Relaxed structures: Pm-3m SrTiO3(110) on R-3m SrCN2(01-12)

1 cell of SrTiO3(110) on 1 of SrCN2(01-12), with [001] along [2-1-10]; the film is strained by +1.3% and +0.3% in the plane and −0.3% along its normal. The learned potential PET-MAD placed the film on the substrate, for up to three pairs of terminations. DFT then relaxed up to 6 Å on each side of the interface, with the rest of the substrate held and the rest of the film rigid, and the same atoms of each slab alone.

The strained slab of Pm-3m SrTiO3(110) alone (21 O, 7 Sr and 7 Ti atoms), relaxed in r2SCAN+rVV10:
35
Lattice="3.9522 0 0 0 5.533 0 0 0 32" pbc="T T F"
O 3.164 4.964 6.726
O 1.19 1.208 7.694
Ti 3.162 0.82 7.777
Sr 1.186 3.783 7.75
O 3.167 2.677 8.944
O 3.166 5.421 9.326
Sr 1.181 1.021 10.539
O 1.196 3.829 10.488
Ti 3.138 3.753 10.477
O 3.167 2.37 11.792
O 3.169 5.139 11.936
O 1.188 1.014 13.239
Ti 3.164 1.014 13.239
Sr 1.188 3.78 13.239
O 3.164 2.397 14.614
O 3.164 5.164 14.614
Sr 1.188 1.014 15.989
O 1.188 3.78 15.989
Ti 3.164 3.78 15.989
O 3.164 2.397 17.364
O 3.164 5.164 17.364
O 1.188 1.014 18.739
Ti 3.164 1.014 18.739
Sr 1.188 3.78 18.739
O 3.164 2.397 20.114
O 3.164 5.164 20.114
Sr 1.193 0.987 21.453
Ti 3.171 3.722 21.498
O 1.187 3.791 21.488
O 3.167 5.357 22.7
O 3.163 2.607 23.001
Ti 3.17 0.754 24.243
Sr 1.19 3.721 24.218
O 1.188 1.165 24.338
O 3.165 4.891 25.285
